Relaxed crystal structures

Ca7Cu8ZnO16 (P4mm), relaxed in HSE06:
{"group": "P4mm", "cell": {"a": 7.683, "c": 6.404}, "sites": [["Zn", "1a", 0, 0, 0.0815], ["Ca", "1a", 0, 0, 0.5334], ["Ca", "2c", 0.5, 0, 0.9907], ["Ca", "2c", 0.5, 0, 0.4981], ["Ca", "1b", 0.5, 0.5, 0.0065], ["Ca", "1b", 0.5, 0.5, 0.5114], ["Cu", "4d", 0.2503, 0.2503, 0.2446], ["Cu", "4d", 0.2488, 0.2488, 0.752], ["O", "4e", 0.2445, 0, 0.2161], ["O", "4e", 0.2573, 0, 0.7207], ["O", "4f", 0.2479, 0.5, 0.2671], ["O", "4f", 0.2518, 0.5, 0.7689]]}

Ca7Cu8ZnO16 (P-4m2), relaxed in HSE06:
{"group": "P-4m2", "cell": {"a": 7.629, "c": 6.434}, "sites": [["Ca", "1a", 0, 0, 0], ["Ca", "1b", 0.5, 0.5, 0], ["Ca", "1c", 0.5, 0.5, 0.5], ["Ca", "2g", 0, 0.5, 0.0205], ["Ca", "2g", 0, 0.5, 0.5233], ["Cu", "8l", 0.2456, 0.247, 0.7436], ["Zn", "1d", 0, 0, 0.5], ["O", "4j", 0.2192, 0, 0.6804], ["O", "4j", 0.2657, 0, 0.1904], ["O", "4k", 0.2283, 0.5, 0.2689], ["O", "4k", 0.2657, 0.5, 0.7588]]}

Ca7PbCu8O16 (P4/mmm), relaxed in HSE06:
{"group": "P4/mmm", "cell": {"a": 7.723, "c": 6.455}, "sites": [["Ca", "1a", 0, 0, 0], ["Ca", "1b", 0, 0, 0.5], ["Ca", "1c", 0.5, 0.5, 0], ["Ca", "2e", 0, 0.5, 0.5], ["Ca", "2f", 0, 0.5, 0], ["Pb", "1d", 0.5, 0.5, 0.5], ["Cu", "8r", 0.2491, 0.2491, 0.2451], ["O", "8s", 0.2485, 0, 0.2514], ["O", "8t", 0.2438, 0.5, 0.2384]]}

Ca7Cu8ZnO16 (Pmm2), relaxed in HSE06:
{"group": "Pmm2", "cell": {"a": 7.539, "b": 7.583, "c": 6.787}, "sites": [["Ca", "1a", 0, 0, 0], ["Ca", "1a", 0, 0, 0.497], ["Ca", "1b", 0, 0.5, 0.092], ["Ca", "1b", 0, 0.5, 0.5936], ["Ca", "1c", 0.5, 0, 0.0871], ["Ca", "1c", 0.5, 0, 0.5842], ["Ca", "1d", 0.5, 0.5, 0.9914], ["Cu", "4i", 0.2525, 0.2533, 0.7861], ["Cu", "4i", 0.2569, 0.2539, 0.2999], ["Zn", "1d", 0.5, 0.5, 0.5036], ["O", "2e", 0.2786, 0, 0.3487], ["O", "2e", 0.2842, 0, 0.8446], ["O", "2f", 0.2173, 0.5, 0.8626], ["O", "2f", 0.2464, 0.5, 0.3838], ["O", "2g", 0, 0.219, 0.7374], ["O", "2g", 0, 0.2307, 0.2448], ["O", "2h", 0.5, 0.2768, 0.214], ["O", "2h", 0.5, 0.2927, 0.7036]]}

Ca7Cu8MgO16 (P-4m2), relaxed in HSE06:
{"group": "P-4m2", "cell": {"a": 7.632, "c": 6.415}, "sites": [["Ca", "1a", 0, 0, 0], ["Ca", "1b", 0.5, 0.5, 0], ["Ca", "1c", 0.5, 0.5, 0.5], ["Ca", "2g", 0, 0.5, 0.0171], ["Ca", "2g", 0, 0.5, 0.5202], ["Cu", "8l", 0.2463, 0.2468, 0.7435], ["Mg", "1d", 0, 0, 0.5], ["O", "4j", 0.2197, 0, 0.6819], ["O", "4j", 0.2639, 0, 0.1956], ["O", "4k", 0.2294, 0.5, 0.2661], ["O", "4k", 0.2647, 0.5, 0.758]]}

Ca7Cu8NiO16 (Pmm2), relaxed in HSE06:
{"group": "Pmm2", "cell": {"a": 7.706, "b": 7.535, "c": 6.454}, "sites": [["Ca", "1a", 0, 0, 0.0493], ["Ca", "1a", 0, 0, 0.5437], ["Ca", "1b", 0, 0.5, 0.0826], ["Ca", "1b", 0, 0.5, 0.5847], ["Ca", "1c", 0.5, 0, 0.0512], ["Ca", "1c", 0.5, 0, 0.5411], ["Ca", "1d", 0.5, 0.5, 1.002], ["Cu", "4i", 0.2539, 0.2553, 0.7874], ["Cu", "4i", 0.2532, 0.2552, 0.3055], ["Ni", "1d", 0.5, 0.5, 0.493], ["O", "2e", 0.256, 0, 0.2897], ["O", "2e", 0.2798, 0, 0.7894], ["O", "2f", 0.2258, 0.5, 0.8643], ["O", "2f", 0.2523, 0.5, 0.3848], ["O", "2g", 0, 0.2284, 0.7957], ["O", "2g", 0, 0.2508, 0.3038], ["O", "2h", 0.5, 0.2665, 0.2437], ["O", "2h", 0.5, 0.2907, 0.7143]]}

Ca7Cu8NiO16 (Pmm2), relaxed in r2SCAN+U:
{"group": "Pmm2", "cell": {"a": 7.727, "b": 7.524, "c": 6.388}, "sites": [["Ca", "1a", 0, 0, 0.0493], ["Ca", "1a", 0, 0, 0.5447], ["Ca", "1b", 0, 0.5, 0.0795], ["Ca", "1b", 0, 0.5, 0.5813], ["Ca", "1c", 0.5, 0, 0.0382], ["Ca", "1c", 0.5, 0, 0.5279], ["Ca", "1d", 0.5, 0.5, 0.0037], ["Cu", "4i", 0.2534, 0.2553, 0.7834], ["Cu", "4i", 0.2525, 0.2545, 0.3022], ["Ni", "1d", 0.5, 0.5, 0.4926], ["O", "2e", 0.2538, 0, 0.277], ["O", "2e", 0.2778, 0, 0.7756], ["O", "2f", 0.2265, 0.5, 0.8603], ["O", "2f", 0.2537, 0.5, 0.3802], ["O", "2g", 0, 0.2302, 0.799], ["O", "2g", 0, 0.2524, 0.3074], ["O", "2h", 0.5, 0.2627, 0.2456], ["O", "2h", 0.5, 0.2902, 0.7152]]}

Ca7Cu8NiO16 (Fmm2), relaxed in r2SCAN+U:
{"group": "Fmm2", "cell": {"a": 16.517, "b": 13.708, "c": 6.609}, "sites": [["Ni", "4a", 0, 0, 0.9608], ["Ca", "4a", 0, 0, 0.4755], ["Ca", "8d", 0.2485, 0, -0.002], ["Ca", "8c", 0, 0.2485, -0.0298], ["Ca", "8b", 0.25, 0.25, 0.9904], ["Cu", "16e", 0.1236, 0.1213, 0.2318], ["Cu", "16e", 0.1235, 0.1226, 0.7455], ["O", "8d", 0.1276, 0, 0.3678], ["O", "8d", 0.1185, 0, 0.8891], ["O", "8c", 0, 0.116, 0.2082], ["O", "8c", 0, 0.1186, 0.735], ["O", "16e", 0.1224, 0.2502, 0.1265], ["O", "16e", 0.2526, 0.1242, 0.2436]]}

Ca7Cu8NiO16 (Amm2), relaxed in r2SCAN+U:
{"group": "Amm2", "cell": {"a": 6.85, "b": 16.523, "c": 6.612}, "sites": [["Ni", "2a", 0, 0, 0.9653], ["Ca", "2a", 0, 0, 0.4803], ["Ca", "4d", 0, 0.249, 0.0036], ["Ca", "2b", 0.5, 0, -0.0225], ["Ca", "2b", 0.5, 0, 0.4735], ["Ca", "4e", 0.5, 0.2534, 0.996], ["Cu", "8f", 0.2426, 0.1242, 0.2355], ["Cu", "8f", 0.2454, 0.1229, 0.754], ["O", "4d", 0, 0.1276, 0.3716], ["O", "4d", 0, 0.1186, 0.8982], ["O", "4c", 0.2358, 0, 0.2183], ["O", "4c", 0.2348, 0, 0.7418], ["O", "4e", 0.5, 0.1248, 0.1285], ["O", "4e", 0.5, 0.12, 0.6348], ["O", "8f", 0.2484, 0.2534, 0.2493]]}

Ca7Cu8NiO16 (Fmm2), relaxed in HSE06:
{"group": "Fmm2", "cell": {"a": 15.25, "b": 15.115, "c": 6.636}, "sites": [["Ni", "4a", 0, 0, 0.9257], ["Ca", "4a", 0, 0, 0.4424], ["Ca", "8d", 0.2503, 0, 0.0538], ["Ca", "8c", 0, 0.2486, 1.0383], ["Ca", "8b", 0.25, 0.25, 0.9651], ["Cu", "16e", 0.1236, 0.1219, 0.2431], ["Cu", "16e", 0.1228, 0.124, 0.7591], ["O", "8d", 0.1407, 0, 0.3198], ["O", "8d", 0.1322, 0, 0.8352], ["O", "8c", 0, 0.1025, 0.1598], ["O", "8c", 0, 0.1071, 0.6943], ["O", "16e", 0.1097, 0.2479, 0.2911], ["O", "16e", 0.2514, 0.1375, 0.2137]]}

Ca7Cu8NiO16 (Amm2), relaxed in r2SCAN+U:
{"group": "Amm2", "cell": {"a": 7.515, "b": 7.761, "c": 12.755}, "sites": [["Ni", "2a", 0, 0, 0.9956], ["Ca", "2a", 0, 0, 0.2396], ["Ca", "2a", 0, 0.5, 0.0086], ["Ca", "2a", 0, 0.5, 0.2652], ["Ca", "2b", 0.5, 0, 0.9938], ["Ca", "2b", 0.5, 0, 0.249], ["Ca", "2b", 0.5, 0.5, -0.0057], ["Ca", "2b", 0.5, 0.5, 0.245], ["Cu", "8f", 0.2444, 0.2484, 0.1212], ["Cu", "8f", 0.2457, 0.2495, 0.8798], ["O", "4d", 0, 0.2704, 0.1604], ["O", "4d", 0, 0.2328, 0.9207], ["O", "4c", 0.2125, 0, 0.1003], ["O", "4c", 0.257, 0, 0.8676], ["O", "4e", 0.5, 0.2256, 0.1179], ["O", "4e", 0.5, 0.2603, 0.8672], ["O", "4c", 0.2669, 0.5, 0.1158], ["O", "4c", 0.2344, 0.5, 0.8654]]}

Ca7Cu8NiO16 (Amm2), relaxed in HSE06:
{"group": "Amm2", "cell": {"a": 7.64, "b": 15.129, "c": 6.594}, "sites": [["Ni", "2a", 0, 0, 0.9275], ["Ca", "2a", 0, 0, 0.4455], ["Ca", "2b", 0.5, 0, 0.0505], ["Ca", "2b", 0.5, 0, 0.553], ["Ca", "4d", 0, 0.2486, 0.036], ["Ca", "4e", 0.5, 0.2525, 0.9697], ["Cu", "8f", 0.2472, 0.1218, 0.2419], ["Cu", "8f", 0.2462, 0.1241, 0.7619], ["O", "4c", 0.2812, 0, 0.3191], ["O", "4c", 0.2626, 0, 0.8314], ["O", "4d", 0, 0.1028, 0.1636], ["O", "4d", 0, 0.108, 0.699], ["O", "8f", 0.2208, 0.2481, 0.288], ["O", "4e", 0.5, 0.1383, 0.2131], ["O", "4e", 0.5, 0.1351, 0.7244]]}

Ca7Cu8NiO16 (Amm2), relaxed in r2SCAN+U:
{"group": "Amm2", "cell": {"a": 8.239, "b": 13.732, "c": 6.608}, "sites": [["Ni", "2a", 0, 0, 0.9678], ["Ca", "2a", 0, 0, 0.4787], ["Ca", "2b", 0.5, 0, 0.0083], ["Ca", "2b", 0.5, 0, 0.5012], ["Ca", "4d", 0, 0.249, 0.9739], ["Ca", "4e", 0.5, 0.2518, 0.9962], ["Cu", "8f", 0.2474, 0.1224, 0.2346], ["Cu", "8f", 0.2475, 0.1212, 0.7537], ["O", "4c", 0.2544, 0, 0.3688], ["O", "4c", 0.2388, 0, 0.8975], ["O", "4d", 0, 0.1166, 0.2118], ["O", "4d", 0, 0.1172, 0.7417], ["O", "8f", 0.2442, 0.2528, 0.1338], ["O", "4e", 0.5, 0.1266, 0.2455], ["O", "4e", 0.5, 0.1221, 0.7525]]}
